Relaxed point defects in CuSiO3 (Pmma)

Each is one defect in a periodic cell, named by the atoms that it adds and removes. Nearby atoms may have rearranged, and its site needn't be the most stable one. Unless it was free, the lattice is the bulk crystal's, which may come from another functional.

One O vacancy (Cu16O47Si16), relaxed in r2SCAN:
79
Lattice="8.7892 5.6783 0 -8.7892 5.6783 0 0 -17.0348 9.3464" pbc="T T T"
O -2.251 2.839 0.38
O -2.237 5.679 0.385
O 6.538 5.679 0.38
O -2.237 8.516 0.385
Si 2.224 4.246 0.492
Si -6.565 4.271 0.492
Si 2.245 7.098 0.484
Si 1.988 1.42 0.674
O -5.159 1.42 1.324
O 0.868 -1.39 1.372
O 0.868 4.229 1.372
O 3.568 4.244 1.388
O -5.221 4.273 1.388
O 0.921 7.098 1.411
O 3.236 1.42 1.707
Cu 0.176 0.119 2.209
Cu 0.176 2.72 2.209
Cu 0.004 -2.824 2.311
Cu -4.287 -0.003 2.271
Cu -4.287 2.842 2.271
Cu 0.004 5.663 2.311
Cu 4.304 -0.002 2.462
Cu 4.304 2.841 2.462
O -3.327 1.42 3.125
O -0.891 -4.259 3.216
O -0.84 -1.397 3.208
O -0.84 4.236 3.208
O -3.535 -1.415 3.313
O 5.255 -1.424 3.313
O -0.632 1.42 3.272
O 5.196 1.42 3.366
Si -2.139 -1.415 4.149
Si 6.65 -1.424 4.149
Si -2.033 1.42 4.101
Si -2.188 -4.259 4.183
O 2.158 -5.679 4.292
O -6.621 -2.837 4.303
O 2.158 -2.839 4.292
O 2.169 -0.002 4.303
O -2.148 -5.687 5.034
O 6.69 -2.86 4.992
O -2.148 -2.831 5.034
O -2.099 0.021 4.992
Si 2.151 -7.093 5.159
Si -6.622 -4.259 5.164
Si 2.174 -4.259 5.15
Si 2.151 -1.424 5.159
O 3.546 -4.259 6.013
O 0.83 -9.937 6.076
O -5.301 -7.103 6.075
O 0.799 -7.095 6.05
O 3.488 -7.092 6.075
O -5.268 -4.259 6.052
O 0.849 -4.259 6.084
O 0.799 -1.422 6.05
Cu -0.05 -11.358 7.005
Cu -4.428 -8.524 7.006
Cu -0.05 -8.516 7.005
Cu 4.393 -8.515 6.98
Cu -4.396 -5.681 6.98
Cu -0.007 -5.675 7.041
Cu 4.361 -5.672 7.006
Cu -0.007 -2.842 7.041
O 5.33 -9.937 7.859
O -0.89 -12.78 7.973
O -3.595 -9.937 7.986
O -0.896 -9.937 7.966
O -3.581 -7.104 7.962
O -0.89 -7.094 7.973
O 5.208 -7.092 7.962
O -0.767 -4.259 8.09
Si -2.239 -12.773 8.87
Si -2.238 -9.937 8.872
Si 6.595 -9.937 8.867
Si -2.239 -7.101 8.87
O 2.224 -11.37 8.975
O 2.224 -8.504 8.975
O 2.135 -14.259 9.057
O -6.655 -11.293 9.057
